Relaxed surfaces of Zr4Tl2S (C2/m)

Miller indices refer to the conventional cell with roughly a = 11.9 Å, b = 3.7 Å, c = 8.5 Å, beta = 124.5°. A slab's termination, or an adsorbate's site, needn't be the most stable one. Unless it was free, the lattice is the bulk crystal's, which may come from another functional.

A (31-1) slab (3 S, 6 Tl and 12 Zr atoms), relaxed in r2SCAN:
21
Lattice="7.4288 0 0 2.3775 7.7339 0 0 0 21.4839" pbc="T T F"
Tl 7.191 6.228 7.446
S 0.803 2.128 7.714
Zr 9.689 7.581 7.926
Tl 4.46 5.757 8.333
Zr 5.937 3.177 8.373
Zr 1.996 4.222 8.364
Zr 2.917 0.971 8.509
Tl 5.515 0.614 10.005
Zr 7.965 2.202 10.529
Zr 6.681 5.455 10.622
S 1.72 4.427 10.742
Zr 4.187 3.398 10.862
Zr 2.903 6.651 10.955
Tl 2.975 0.505 11.479
Zr 5.574 0.149 12.975
Zr 1.443 4.631 13.12
Zr 4.931 5.676 13.111
Tl 6.408 3.096 13.151
Zr 1.179 1.272 13.558
S 2.636 6.725 13.77
Tl 3.677 2.625 14.038

A (31-1) slab with H added as an adsorbate (1 H, 3 S, 6 Tl and 12 Zr atoms), relaxed in r2SCAN with the first 12 atoms held:
22
Lattice="7.4288 0 0 2.3775 7.7339 0 0 0 21.4839" pbc="T T F"
Tl 7.191 6.228 6.196
S 0.803 2.128 6.464
Zr 9.689 7.581 6.676
Zr 5.937 3.177 7.123
Zr 1.996 4.222 7.114
Tl 4.46 5.757 7.083
Zr 2.917 0.971 7.259
Tl 5.515 0.614 8.755
Zr 7.965 2.202 9.279
Zr 6.681 5.455 9.372
S 1.72 4.427 9.492
Zr 4.187 3.398 9.612
Zr 2.914 6.654 9.714
Tl 2.991 0.521 10.238
Zr 5.571 0.002 11.75
Zr 8.657 4.709 11.874
Tl 6.326 2.967 11.953
Zr 5.167 5.726 11.958
Zr 1.148 1.237 12.288
S 2.751 6.637 12.49
H 7.156 6.06 12.707
Tl 3.56 2.75 12.76

A (31-1) slab with H added as an adsorbate (1 H, 3 S, 6 Tl and 12 Zr atoms), relaxed in r2SCAN with the first 12 atoms held:
22
Lattice="7.4288 0 0 2.3775 7.7339 0 0 0 21.4839" pbc="T T F"
Tl 7.191 6.228 6.196
S 0.803 2.128 6.464
Zr 9.689 7.581 6.676
Zr 5.937 3.177 7.123
Zr 1.996 4.222 7.114
Tl 4.46 5.757 7.083
Zr 2.917 0.971 7.259
Tl 5.515 0.614 8.755
Zr 7.965 2.202 9.279
Zr 6.681 5.455 9.372
S 1.72 4.427 9.492
Zr 4.187 3.398 9.612
Zr 2.903 6.648 9.696
Tl 2.97 0.516 10.227
H 7.097 5.893 11.555
Zr 5.56 0.093 11.721
Zr 8.789 4.625 11.861
Zr 4.961 5.656 11.859
Tl 6.372 3 12.028
Zr 1.164 1.225 12.306
S 2.641 6.674 12.517
Tl 3.615 2.682 12.776
